Relaxed structures from a DFT study of the reaction Ti-O + H2O → Ti-OH + H-O of one molecule with one Ti-O bond in amorphous TiSi2O6

They can include metastable forms, forms that only their symmetry keeps from distorting, and reference structures, such as a clean host or a free molecule. Many lattices were held, and may come from another functional. Learned potentials proposed many of the starting structures, and made any amorphous part.

A cell of the film with the gas or its products, at a minimum along the reaction's path (2 H, 73 O, 24 Si and 12 Ti atoms), relaxed in r2SCAN+rVV10:
111
Lattice="11.4199 -0.3749 0.1033 -0.3568 11.3142 0.1828 0.1033 0.1897 11.7594" pbc="T T T"
O 1.388 9.628 0.219
O 0.314 4.179 0.402
O 2.988 7.487 0.429
O 7.294 3.623 0.632
O 10.224 7.247 0.689
O 9.402 9.701 0.742
O 4.293 0.82 0.802
Si 2.762 9.036 0.817
O 6.208 10.935 0.787
O 9.134 1.131 0.946
Si 3.586 2.227 1.031
O 4.611 3.311 1.743
O 5.143 6.025 1.68
O 7.806 6.893 1.748
Si 0.635 4.734 1.885
O 2.307 1.948 1.986
O 2.211 5.19 1.973
Ti 9.177 10.915 2.013
Ti 6.892 3.01 2.254
Ti 9.634 6.712 2.348
O 2.743 9.213 2.42
Si 6.246 11.092 2.419
O 10.931 5.399 2.461
O 6.394 1.324 2.642
Ti 3.826 4.773 2.738
O 10.963 -0.113 2.918
O 7.686 10.558 2.943
O 0.528 3.51 3.008
Ti 6.7 6.349 3.012
O 5.071 10.221 3.045
O 8.548 2.943 3.129
Si 1.849 2.61 3.395
O 6.559 4.395 3.48
O 10.177 8.004 3.505
Si 3.609 9.871 3.622
O 3.055 3.549 3.907
O 8.502 5.908 3.878
O 4.464 5.753 4.15
O 6.351 7.761 4.098
O 2.82 11.133 4.219
H 10.94 3.697 4.278
Ti 8.324 4.162 4.404
Ti 0.125 0.226 4.477
O 1.447 1.559 4.568
O 3.947 8.776 4.779
O 10.358 4.143 4.95
H 10.764 5.015 5.126
Si 10.614 8.089 5.063
O 0.048 9.832 5.154
Si 5.402 8.253 5.324
O 0.195 7.228 5.378
O 10.261 0.415 5.689
Ti 3.209 0.683 5.722
Si 4.131 5.778 5.745
O 2.539 6.038 5.838
O 4.919 0.238 6.045
O 9.302 8.11 6.038
O 7.96 3.635 6.111
O 6.133 9.418 6.198
O 5.03 7.008 6.304
O 4.574 4.464 6.547
Si 1.369 6.917 6.491
O 3.067 2.311 6.573
O 2.041 10.865 7.037
O 1.977 8.249 7.142
Si 5.339 10.467 7.166
Si 10.031 0.42 7.3
Si 4.081 3.205 7.435
Si 8.639 3.289 7.533
O 9.06 1.702 7.598
O 0.676 5.974 7.595
Ti 8.954 8.4 7.797
O 5.332 2.272 7.866
O 9.798 4.371 7.888
Si 2.551 9.563 7.876
O 6.73 -0.064 7.958
O 11.437 0.804 8.045
O 4.173 9.623 7.951
O 9.204 10.243 7.955
O 10.039 7.058 8.432
Si 10.702 5.577 8.505
O 7.372 7.775 8.47
O 7.541 3.345 8.713
O 3.428 3.762 8.826
Ti 6.454 1.438 8.977
O 1.967 9.567 9.377
Si 0.187 1.473 9.524
O 0.517 3.025 9.879
O 11.072 5.208 10.042
O 5.298 0.608 10.113
Si 7.315 7.323 10.053
O 1.279 0.471 10.152
O 7.603 5.719 10.241
O 10.155 0.771 10.302
Si 4.017 3.937 10.316
O 5.595 3.524 10.373
O 10.925 9.13 10.431
O 7.651 1.726 10.547
Ti 7.351 3.948 10.549
Si 0.975 10.167 10.489
O 8.498 8.243 10.674
Si 11.161 3.81 10.823
O 3.957 5.473 10.808
O 5.904 7.624 10.796
O 9.598 3.276 10.947
Si 9.132 1.688 11.142
O 3.197 3.019 11.369
Si 9.812 8.639 11.513
Si 5.243 0.021 11.602
Ti 4.619 6.806 11.799
O 4.113 9.931 11.827

A cell of the film after the reaction (2 H, 73 O, 24 Si and 12 Ti atoms), relaxed in r2SCAN+rVV10:
111
Lattice="11.4199 -0.3749 0.1033 -0.3568 11.3142 0.1828 0.1033 0.1897 11.7594" pbc="T T T"
O 1.316 9.442 0.272
O 0.43 4.176 0.441
O 7.264 3.751 0.501
O 3.003 7.403 0.51
O 10.021 7.167 0.722
O 4.184 0.717 0.811
Si 2.733 8.952 0.847
O 9.336 9.661 0.794
O 6.097 10.799 0.861
O 9.154 1.101 1.031
Si 3.566 2.175 0.98
O 4.707 3.199 1.6
O 5.245 6.07 1.717
Si 0.97 4.82 1.832
O 2.595 5.019 1.841
O 2.321 2.031 2.001
Ti 6.735 3.061 2.07
Ti 9.145 10.844 2.094
O 0.156 6.132 2.19
O 8.052 6.284 2.447
Ti 9.914 6.553 2.44
O 2.749 9.22 2.435
O 6.495 1.359 2.533
Si 6.173 11.085 2.471
H 9.28 2.71 2.687
Ti 4.127 4.668 2.777
O 10.979 -0.195 2.949
O 8.477 3.165 2.974
O 7.611 10.524 2.988
O 0.694 3.74 3.057
O 4.897 10.495 3.228
Ti 6.486 6.416 3.323
Si 1.93 2.739 3.425
O 6.297 4.258 3.366
O 10.188 7.936 3.549
Si 3.446 9.955 3.694
O 3.265 3.518 3.924
O 6.16 8.071 3.985
O 9.798 5.214 4.134
O 4.533 5.868 4.171
H 10.642 4.754 4.275
O 2.458 11.101 4.276
Ti 0.439 0.109 4.391
Ti 8.121 4.401 4.51
O 1.488 1.723 4.596
O 3.812 8.905 4.877
O 7.257 5.863 4.957
Si 10.7 8.014 5.091
O 0.198 9.712 5.093
Si 5.317 8.435 5.33
O 0.286 7.193 5.436
O 10.659 0.253 5.734
Ti 3.109 0.83 5.757
Si 4.223 5.877 5.78
O 2.63 6.072 5.91
O 4.829 0.366 5.984
O 8.345 3.445 6.003
O 9.382 8.086 6.051
O 6.069 9.592 6.181
O 5.052 7.162 6.31
Si 1.446 6.945 6.549
O 3.029 2.45 6.606
O 4.683 4.544 6.552
Si 5.28 10.636 7.146
O 1.99 10.973 7.063
O 2.017 8.316 7.172
Si 10.288 0.299 7.31
Si 4.101 3.312 7.432
O 9.338 1.598 7.55
Si 8.867 3.148 7.509
O 0.797 6.026 7.703
Ti 9.013 8.348 7.797
O 6.701 0.088 7.92
O 5.298 2.317 7.866
O 9.972 4.276 7.896
Si 2.515 9.663 7.897
O 4.134 9.806 7.976
O 9.344 10.165 7.964
O 0.193 1.029 8.098
O 7.372 7.822 8.425
Si 10.79 5.535 8.538
O 10.036 6.972 8.46
O 7.692 3.213 8.623
O 3.453 3.886 8.814
Ti 6.41 1.519 9.024
O 1.899 9.638 9.389
Si 0.22 1.414 9.663
O 0.556 2.975 9.957
Si 7.278 7.33 9.986
O 11.117 5.167 10.088
O 7.588 5.718 10.094
O 5.318 0.585 10.158
O 5.661 3.444 10.23
Si 4.089 3.91 10.292
O 1.241 0.421 10.417
O 10.146 0.758 10.364
Ti 7.42 3.955 10.456
O 10.871 9.074 10.494
O 7.666 1.75 10.618
Si 0.921 10.108 10.575
O 8.424 8.24 10.684
O 5.88 7.594 10.767
Si 11.228 3.784 10.888
O 4.085 5.403 10.883
O 9.658 3.262 11.052
Si 9.145 1.681 11.22
O 3.249 2.946 11.289
Si 9.726 8.599 11.552
O 4.021 9.864 11.771
Si 4.818 11.256 11.798
Ti 4.658 6.776 11.854

A cell of the film with the gas or its products, at a minimum along the reaction's path (2 H, 73 O, 24 Si and 12 Ti atoms), relaxed in r2SCAN+rVV10:
111
Lattice="11.4199 -0.3749 0.1033 -0.3568 11.3142 0.1828 0.1033 0.1897 11.7594" pbc="T T T"
O 1.302 9.507 0.284
O 0.346 4.109 0.433
O 2.954 7.416 0.457
O 7.309 3.595 0.56
O 9.975 7.117 0.705
O 4.193 0.726 0.784
Si 2.71 8.966 0.841
O 9.322 9.638 0.777
O 6.111 10.844 0.835
O 9.001 1.086 0.95
Si 3.547 2.159 1.026
O 4.652 3.198 1.694
O 5.166 6.02 1.66
Si 0.831 4.747 1.842
O 2.464 4.985 1.812
O 2.292 1.933 2.024
Ti 9.066 10.871 2.026
Ti 7.014 2.952 2.216
O 0.114 6.121 2.161
O 7.949 6.571 2.349
O 2.712 9.165 2.438
Ti 9.908 6.574 2.49
Si 6.152 11.069 2.461
O 6.369 1.317 2.622
Ti 3.948 4.593 2.728
O 10.828 -0.099 2.945
O 0.596 3.633 3.022
O 7.587 10.503 2.972
O 8.584 2.87 3.107
Ti 6.415 6.345 3.107
O 4.944 10.3 3.159
Si 1.817 2.64 3.418
O 6.639 4.37 3.409
O 10.204 8.012 3.559
Si 3.479 9.877 3.669
O 3.109 3.487 3.933
O 9.609 5.312 3.942
O 6.129 7.923 3.986
O 4.567 5.685 4.148
O 2.631 11.098 4.263
Ti 8.377 4.16 4.375
Ti 11.414 -0.066 4.607
O 1.357 1.6 4.586
O 3.784 8.795 4.857
Si 10.627 8.109 5.117
O 7.47 5.995 5.255
Si 5.277 8.317 5.301
O -0.122 9.938 5.269
O 0.31 7.382 5.428
H 8.141 6.702 5.451
Si 4.134 5.745 5.718
O 10.173 0.488 5.773
Ti 3.095 0.65 5.761
O 2.56 6.033 5.787
H 6.776 6.07 5.944
O 4.819 0.227 6.043
O 8.397 3.388 6.032
O 9.264 7.949 6.051
O 6.041 9.433 6.197
O 5.056 6.99 6.254
Si 1.424 6.919 6.503
O 3.01 2.307 6.573
O 4.579 4.451 6.559
O 2 10.822 7.119
O 2.103 8.175 7.235
Si 5.281 10.496 7.175
Si 10.03 0.344 7.385
Si 4.044 3.181 7.429
Si 8.756 3.181 7.581
O 0.725 5.951 7.581
O 9.076 1.589 7.841
Ti 8.977 8.302 7.847
O 6.718 -0.039 7.914
O 5.286 2.238 7.853
O 9.909 4.25 7.983
Si 2.549 9.535 7.961
O 4.167 9.67 8.045
O 9.224 10.135 7.957
O 11.457 0.68 8.114
O 7.359 7.697 8.423
Si 10.786 5.5 8.535
O 10.049 6.955 8.47
O 7.524 3.371 8.613
O 3.393 3.737 8.818
Ti 6.437 1.436 8.965
O 1.918 9.489 9.443
Si 0.194 1.39 9.59
O 0.551 2.939 9.912
Si 7.252 7.291 10.025
O 5.322 0.553 10.12
O 11.19 5.149 10.067
O 1.257 0.374 10.243
O 7.546 5.7 10.228
O 5.581 3.451 10.318
Si 4.004 3.876 10.302
O 10.162 0.709 10.378
O 7.664 1.741 10.494
Ti 7.334 3.914 10.506
O 10.859 9.034 10.493
O 8.409 8.253 10.631
Si 0.909 10.067 10.554
Si 11.215 3.746 10.849
O 3.964 5.416 10.789
O 5.832 7.601 10.751
O 9.642 3.236 10.955
Si 9.123 1.669 11.148
O 3.186 2.964 11.358
Si 9.706 8.562 11.555
Ti 4.574 6.76 11.779
O 4.027 9.866 11.796
Si 4.823 11.263 11.779

A cell of the film with the gas or its products, at a minimum along the reaction's path (2 H, 73 O, 24 Si and 12 Ti atoms), relaxed in r2SCAN+rVV10:
111
Lattice="11.4199 -0.3749 0.1033 -0.3568 11.3142 0.1828 0.1033 0.1897 11.7594" pbc="T T T"
O 1.265 9.469 0.273
O 0.382 4.131 0.422
O 2.94 7.412 0.535
O 7.248 3.634 0.562
O 9.983 7.187 0.737
O 4.145 0.714 0.814
O 9.343 9.692 0.784
O 6.081 10.848 0.806
Si 2.675 8.968 0.863
O 8.979 1.116 0.983
Si 3.515 2.161 1.03
O 4.638 3.179 1.686
O 5.171 6.015 1.727
Si 0.87 4.754 1.836
O 2.493 4.991 1.86
O 2.248 1.969 2.023
Ti 9.062 10.904 2.046
Ti 6.872 2.971 2.197
O 0.048 6.067 2.19
O 7.986 6.335 2.421
Ti 9.856 6.569 2.446
Si 6.139 11.054 2.433
O 2.651 9.22 2.453
O 6.367 1.297 2.612
Ti 4.002 4.594 2.793
O 7.572 10.483 2.947
O 10.815 -0.071 2.977
O 8.451 2.993 3.125
O 0.599 3.675 3.058
O 4.929 10.285 3.117
Ti 6.411 6.336 3.259
Si 1.818 2.655 3.439
O 6.361 4.272 3.442
O 10.121 7.956 3.573
Si 3.463 9.921 3.664
O 3.129 3.467 3.955
O 6.133 7.955 4.027
H 10.552 4.679 4.138
O 9.721 5.19 4.137
O 4.495 5.777 4.184
O 2.648 11.172 4.247
Ti 8.144 4.171 4.457
Ti 11.432 -0.086 4.627
O 1.34 1.624 4.602
O 3.775 8.858 4.859
O 7.308 5.861 5.012
Si 10.573 8.08 5.126
O -0.131 9.896 5.23
Si 5.257 8.363 5.341
H 7.865 6.566 5.396
O 0.26 7.345 5.425
O 10.197 0.466 5.796
Ti 3.094 0.718 5.756
Si 4.128 5.816 5.777
O 2.532 6.041 5.843
O 8.314 3.328 6.032
O 4.813 0.295 6.051
O 9.221 7.963 6.065
O 6.031 9.5 6.206
O 4.965 7.095 6.32
Si 1.387 6.939 6.519
O 2.972 2.36 6.592
O 4.559 4.498 6.585
O 1.972 10.872 7.079
O 2.033 8.232 7.215
Si 5.26 10.553 7.185
Si 10.029 0.337 7.408
Si 4.007 3.238 7.446
Si 8.723 3.175 7.589
O 0.678 5.995 7.615
O 9.103 1.606 7.843
Ti 8.912 8.314 7.842
O 6.68 0.016 7.947
O 5.235 2.276 7.874
O 9.859 4.282 7.934
Si 2.51 9.587 7.932
O 4.126 9.721 8.027
O 9.188 10.143 7.979
O 11.451 0.648 8.156
Si 10.723 5.525 8.538
O 9.976 6.972 8.493
O 7.301 7.763 8.485
O 7.503 3.363 8.627
O 3.356 3.79 8.839
Ti 6.369 1.482 9.003
O 1.881 9.553 9.417
Si 0.165 1.397 9.623
O 0.515 2.955 9.912
O 5.251 0.583 10.139
O 11.121 5.156 10.07
Si 7.213 7.317 10.07
O 7.521 5.722 10.231
O 1.222 0.397 10.31
O 5.554 3.452 10.309
Si 3.979 3.893 10.321
O 10.126 0.733 10.402
O 7.631 1.764 10.523
Ti 7.303 3.94 10.515
O 10.829 9.058 10.478
Si 0.884 10.086 10.556
O 8.366 8.263 10.712
O 5.807 7.602 10.829
Si 11.194 3.76 10.86
O 3.957 5.415 10.852
O 9.623 3.256 11.001
Si 9.089 1.691 11.177
O 3.161 2.956 11.357
Si 9.69 8.617 11.558
O 3.98 9.868 11.8
Si 4.771 11.266 11.787
Ti 4.565 6.749 11.866

A cell of the film after the reaction (2 H, 73 O, 24 Si and 12 Ti atoms), relaxed in r2SCAN+rVV10:
111
Lattice="11.4199 -0.3749 0.1033 -0.3568 11.3142 0.1828 0.1033 0.1897 11.7594" pbc="T T T"
O 1.247 9.448 0.287
O 0.383 4.142 0.433
O 7.245 3.683 0.539
O 2.932 7.401 0.494
O 9.989 7.181 0.716
O 4.129 0.731 0.822
O 9.253 9.658 0.832
Si 2.662 8.946 0.859
O 6.033 10.81 0.891
O 9.027 1.073 1.014
Si 3.527 2.191 1.024
O 4.654 3.216 1.663
O 5.182 6.074 1.72
Si 0.894 4.785 1.831
O 2.517 5.014 1.844
O 2.273 2.018 2.037
Ti 9.042 10.865 2.117
Ti 6.849 3.019 2.177
O 0.078 6.103 2.174
O 7.983 6.36 2.405
Ti 9.865 6.562 2.424
O 2.661 9.177 2.452
Si 6.083 11.086 2.507
O 6.361 1.349 2.603
Ti 4.034 4.643 2.779
O 10.891 -0.218 2.973
O 7.521 10.522 3.024
O 8.428 3.034 3.098
O 0.627 3.728 3.072
O 4.812 10.445 3.236
Ti 6.417 6.39 3.25
O 6.337 4.318 3.425
Si 1.854 2.722 3.452
O 10.135 7.927 3.563
Si 3.365 9.908 3.711
O 3.172 3.529 3.957
O 6.122 8.016 4.006
H 10.55 4.679 4.13
O 9.721 5.193 4.101
O 4.497 5.835 4.178
O 2.371 11.03 4.32
Ti 0.286 0.128 4.437
Ti 8.128 4.206 4.438
O 1.416 1.688 4.611
O 3.747 8.84 4.876
O 7.312 5.906 4.993
Si 10.588 7.989 5.121
O -0.042 9.75 5.244
Si 5.25 8.389 5.335
H 7.881 6.6 5.385
O 0.23 7.212 5.437
O 10.499 0.36 5.733
Ti 3.031 0.777 5.78
Si 4.157 5.839 5.779
O 2.565 6.054 5.892
O 4.754 0.318 5.996
O 8.299 3.368 6.009
O 9.217 7.909 6.036
O 5.999 9.548 6.187
O 5 7.116 6.32
Si 1.386 6.924 6.543
O 2.96 2.405 6.623
O 4.601 4.508 6.564
O 1.928 10.937 7.111
O 1.968 8.28 7.185
Si 5.215 10.595 7.157
Si 10.178 0.303 7.32
Si 4.028 3.273 7.448
Si 8.777 3.136 7.539
O 9.222 1.576 7.663
O 0.727 5.992 7.681
Ti 8.945 8.308 7.807
O 6.638 0.052 7.922
O 5.232 2.285 7.876
O 9.889 4.268 7.903
Si 2.461 9.619 7.926
O 9.27 10.128 7.901
O 4.08 9.76 7.997
O 0.104 1.001 8.085
Si 10.734 5.51 8.54
O 9.996 6.962 8.471
O 7.326 7.779 8.45
O 7.586 3.255 8.626
O 3.389 3.845 8.836
Ti 6.355 1.491 9.025
O 1.845 9.569 9.417
Si 0.173 1.394 9.649
O 0.508 2.956 9.933
Si 7.223 7.311 10.026
O 11.073 5.144 10.086
O 5.266 0.565 10.169
O 7.523 5.707 10.164
O 5.594 3.422 10.271
Si 4.027 3.897 10.314
O 1.226 0.411 10.373
O 10.119 0.724 10.391
Ti 7.351 3.928 10.499
O 10.798 9.107 10.506
O 7.627 1.729 10.571
Si 0.868 10.099 10.579
O 8.365 8.245 10.698
O 5.818 7.609 10.78
Si 11.179 3.754 10.881
O 4.033 5.409 10.865
O 9.612 3.232 11.035
Si 9.092 1.657 11.208
O 3.187 2.969 11.34
Si 9.663 8.623 11.569
Ti 4.588 6.779 11.846
O 3.958 9.869 11.806
Si 4.758 11.261 11.82

A cell of the film after the gas was taken out (72 O, 24 Si and 12 Ti atoms), relaxed in r2SCAN+rVV10:
108
Lattice="11.4199 -0.3749 0.1033 -0.3568 11.3142 0.1828 0.1033 0.1897 11.7594" pbc="T T T"
O 1.359 9.646 0.274
O 0.279 4.071 0.441
O 2.905 7.485 0.353
O 7.287 3.588 0.604
O 4.312 0.801 0.772
O 10.121 7.215 0.771
Si 2.743 9.028 0.813
O 9.394 9.706 0.757
O 6.206 10.895 0.788
O 9.072 1.142 0.944
Si 3.579 2.186 1.035
O 5.023 6.045 1.623
O 4.599 3.284 1.749
Si 0.632 4.628 1.915
O 2.22 5.074 1.925
O 2.332 1.877 2.019
O 7.838 6.592 2.021
Ti 9.153 10.93 2.01
Ti 6.968 2.995 2.233
O 2.787 9.137 2.419
Si 6.24 11.082 2.419
O 11.088 5.436 2.45
Ti 9.727 6.635 2.485
O 6.407 1.325 2.617
Ti 3.764 4.664 2.751
O 10.903 -0.061 2.938
Ti 6.387 6.315 2.934
O 0.507 3.426 3.023
O 7.675 10.549 2.953
O 8.598 2.975 3.071
O 5.077 10.208 3.064
Si 1.806 2.536 3.415
O 6.64 4.456 3.482
O 10.2 8.037 3.542
Si 3.624 9.811 3.633
O 3.016 3.488 3.933
O 4.49 5.688 4.126
O 9.077 5.676 4.145
O 6.363 7.678 4.137
O 2.818 11.052 4.239
Ti 8.314 4.157 4.4
Ti 11.399 -0.081 4.632
O 1.424 1.478 4.594
O 3.964 8.704 4.777
Si 10.632 8.107 5.104
O -0.059 9.929 5.221
O 0.314 7.364 5.401
Si 5.406 8.18 5.351
Si 4.135 5.703 5.729
O 10.12 0.486 5.763
Ti 3.179 0.559 5.75
O 2.551 5.978 5.806
O 4.899 0.136 6.074
O 8.273 3.492 6.097
O 9.315 8.06 6.081
O 6.127 9.335 6.233
O 5.035 6.921 6.312
O 4.574 4.373 6.512
Si 1.416 6.889 6.491
O 3.082 2.209 6.562
O 2.05 10.758 7.109
O 2.109 8.134 7.231
Si 5.342 10.39 7.199
Si 9.977 0.374 7.378
Si 4.092 3.114 7.413
Si 8.712 3.228 7.613
O 0.694 5.942 7.572
O 8.979 1.609 7.819
O 5.366 2.21 7.845
Ti 8.979 8.333 7.832
O 9.901 4.252 8.005
Si 2.587 9.478 7.963
O 9.222 10.175 8.008
O 11.409 0.783 8.059
O 4.208 9.576 8.053
O 6.413 11.178 8.127
Si 10.765 5.525 8.542
O 10.038 6.977 8.483
O 7.374 7.749 8.491
O 7.508 3.406 8.671
O 3.416 3.658 8.798
Ti 6.515 1.379 8.934
Si 0.184 1.436 9.54
O 1.961 9.476 9.45
O 0.54 2.978 9.895
O 1.264 0.406 10.136
O 5.349 0.569 10.088
O 11.179 5.182 10.078
Si 7.283 7.311 10.07
O 10.162 0.745 10.345
Si 3.97 3.891 10.291
O 7.579 5.716 10.273
O 5.562 3.556 10.377
O 7.654 1.742 10.512
Ti 7.32 3.942 10.518
O 10.902 9.05 10.486
Si 0.944 10.109 10.525
O 3.835 5.444 10.727
O 8.428 8.236 10.748
Si 11.184 3.768 10.836
O 5.834 7.588 10.764
O 9.606 3.269 10.915
Si 9.126 1.693 11.136
O 3.18 2.986 11.378
Si 9.768 8.602 11.573
Ti 4.5 6.779 11.7
O 4.098 9.912 11.815
Si 4.898 11.305 11.762

A cell of the film with the gas or its products, at a minimum along the reaction's path (2 H, 73 O, 24 Si and 12 Ti atoms), relaxed in r2SCAN+rVV10:
111
Lattice="11.8276 0.0643 -0.23 0.0642 11.7037 0.0183 -0.2289 0.0183 12.0015" pbc="T T T"
O 10.414 4.588 0.149
Ti 2.062 5.012 0.1
Si 2.745 9.701 0.092
Ti 5.131 7.744 0.174
O 2.572 11.3 0.286
O 6.872 8.274 0.483
O 6.541 0.374 0.599
Ti 5.22 4.177 0.614
O 9.129 0.472 0.948
O 3.776 6.868 1.205
O 6.225 5.534 1.418
O 2.404 1.959 1.503
Si 2.011 0.397 1.593
O 2.448 9.044 1.573
Si 7.708 0.14 1.715
O 0.399 0.275 1.73
Ti 10.686 1.216 1.827
O 2.097 4.557 1.874
Ti 10.253 4.617 1.961
O 4.501 3.413 2.057
Ti 6.893 8.731 2.189
O 10.823 2.95 2.306
Si 3.505 8.05 2.298
O 5.044 8.698 2.29
O 7.722 10.339 2.32
Si 2.905 3.238 2.367
O 8.527 4.828 2.47
Si 7.172 5.664 2.758
O 11.287 5.822 2.826
O 2.792 11.462 2.907
O 7.499 1.158 2.963
O 7.512 7.244 3.015
O 10.172 0.585 3.454
O 5.104 0.514 3.653
O 3.111 7.742 3.824
O 2.747 3.009 3.947
O 6.426 5.117 4.095
Si 6.488 1.124 4.229
Si 3.797 11.511 4.155
O 10.69 8.351 4.314
Ti 11.118 6.568 4.476
O 0.666 1.574 4.659
O 4.09 10.037 4.713
O 6.371 2.61 4.812
Ti 11.225 0.443 4.902
O 0.389 10.513 4.95
Si 2.15 2.031 5.076
Si 3.677 8.534 5.143
O 9.741 5.672 5.224
O 3.096 0.732 5.3
O 6.963 0.172 5.447
Si 6.447 4.117 5.363
Si 11.17 9.49 5.359
O 5.056 7.792 5.622
O 0.659 6.323 5.863
O 10.033 10.575 5.862
O 5.15 4.323 6.335
O 7.758 4.347 6.298
O 2.592 8.567 6.319
O 2.111 2.801 6.469
Si 9.256 4.921 6.571
O 10.867 1.123 6.695
Si 6.04 8.146 6.849
O 6.436 9.677 6.764
O 10.237 3.694 6.941
O 7.446 7.347 6.915
O -0.069 8.667 6.876
Si 6.791 11.228 6.927
Ti 1.309 7.52 7.122
O 2.993 6.279 7.369
Ti 9.956 11.476 7.566
O 5.431 0.083 7.693
H 3.74 6.805 7.72
O 9.359 5.969 7.827
O 8.145 11.451 7.775
Si 4.915 3.987 7.902
H 2.911 5.444 7.88
Si 2.349 2.618 8.046
Ti 10.92 2.615 8.22
O 5.254 7.693 8.235
O 5.568 2.571 8.295
Si 8.39 7.181 8.251
O 3.328 3.91 8.361
O 3.233 1.324 8.472
O 10.914 10.322 8.555
Si 4.836 1.173 8.698
O 0.9 2.604 8.728
O 9.052 8.571 8.712
O 5.576 5.124 8.79
O 1.12 7.419 8.965
O 10.055 1.104 9.103
Si 5.833 6.602 9.328
O 7.421 6.785 9.497
Si 10.107 9.405 9.637
O 10.456 3.635 9.655
O 5.148 0.848 10.253
O 11.006 8.3 10.389
Si 0.752 7.82 10.484
O 7.718 1.332 10.589
O 9.483 10.545 10.645
O 5.043 6.745 10.707
Ti 9.363 0.687 10.794
O 1.53 9.171 10.956
Si 10.932 3.515 11.197
Si 6.253 1.381 11.311
O 0.703 3.748 11.507
O 1.124 6.599 11.487
O 3.518 4.536 11.615
O 10.529 1.973 11.692
O 4.027 9.256 11.666
O 5.951 2.905 11.776

A cell of the film with the gas or its products, at a minimum along the reaction's path (2 H, 73 O, 24 Si and 12 Ti atoms), relaxed in r2SCAN+rVV10:
111
Lattice="11.8276 0.0643 -0.23 0.0642 11.7037 0.0183 -0.2289 0.0183 12.0015" pbc="T T T"
O 10.349 4.569 0.11
Ti 2.081 5.003 0.115
Si 2.855 9.653 0.163
Ti 5.227 7.645 0.294
O 2.683 11.256 0.344
O 6.576 0.428 0.646
Ti 5.247 4.238 0.615
O 6.951 8.279 0.557
O 9.169 0.483 0.97
O 3.779 6.807 1.27
O 6.215 5.652 1.424
O 2.52 1.946 1.497
Si 2.092 0.393 1.613
Si 7.749 0.164 1.75
O 0.474 0.311 1.718
O 2.531 9.021 1.653
Ti 10.744 1.228 1.821
O 2.108 4.536 1.889
Ti 10.18 4.597 1.918
O 4.552 3.477 2.071
O 10.856 2.966 2.286
Ti 6.97 8.727 2.256
Si 2.96 3.241 2.369
Si 3.556 7.986 2.372
O 5.122 8.58 2.383
O 7.75 10.364 2.354
O 8.446 4.738 2.453
O 11.141 5.895 2.703
Si 7.173 5.685 2.774
O 7.552 1.178 3.004
O 7.636 7.23 3.045
O 2.826 11.488 2.966
O 10.245 0.602 3.455
O 5.179 0.443 3.708
O 3.156 7.681 3.9
O 2.799 2.998 3.951
O 6.38 5.18 4.102
Si 3.843 11.494 4.205
Si 6.527 1.156 4.259
O 10.531 8.435 4.28
Ti 10.954 6.642 4.362
O 0.735 1.556 4.722
O 6.323 2.664 4.754
O 4.066 10.009 4.763
Ti 11.258 0.445 4.926
O 0.371 10.484 5
Si 2.221 2.031 5.101
O 9.664 5.667 5.182
Si 3.671 8.51 5.218
O 3.178 0.746 5.349
Si 6.394 4.153 5.353
Si 11.085 9.497 5.364
O 7.047 0.311 5.535
O 0.554 6.451 5.629
O 5.015 7.791 5.788
O 10.001 10.626 5.874
H 2.377 5.349 6.229
O 5.08 4.311 6.318
O 7.694 4.376 6.307
O 2.528 8.552 6.348
O 2.207 2.861 6.47
Si 9.205 4.941 6.549
O 11.628 8.674 6.64
O 10.874 1.147 6.703
O 6.399 9.773 6.695
O 10.185 3.708 6.924
O 2.539 5.902 7.011
O 7.435 7.441 6.979
Si 6.027 8.247 6.964
Si 6.819 11.291 6.969
Ti 1.232 7.521 7.077
Ti 9.964 11.5 7.589
O 5.486 0.179 7.753
H 2.72 5.285 7.761
O 9.347 5.994 7.796
Si 4.9 4.071 7.915
O 8.164 11.418 7.85
Si 2.372 2.652 8.064
Ti 10.909 2.639 8.191
Si 8.397 7.199 8.287
O 5.578 2.682 8.373
O 3.324 3.959 8.421
O 5.354 7.936 8.427
O 3.265 1.375 8.504
O 10.947 10.343 8.542
O 0.899 2.635 8.681
O 5.525 5.3 8.677
Si 4.871 1.26 8.753
O 9.096 8.564 8.772
O 1.243 7.451 8.927
O 10.062 1.129 9.104
Si 5.849 6.698 9.373
O 7.456 6.757 9.537
O 10.469 3.65 9.636
Si 10.175 9.415 9.643
O 5.163 0.932 10.31
O 11.126 8.328 10.354
Si 0.865 7.831 10.461
O 7.744 1.349 10.62
O 9.562 10.55 10.664
Ti 9.39 0.69 10.803
O 5.125 6.677 10.802
O 1.663 9.145 10.993
Si 10.925 3.521 11.181
Si 6.291 1.435 11.359
O 1.192 6.583 11.443
O 0.69 3.765 11.523
O 3.525 4.5 11.622
O 10.555 1.971 11.677
O 6.016 2.969 11.821
O 4.133 9.171 11.781
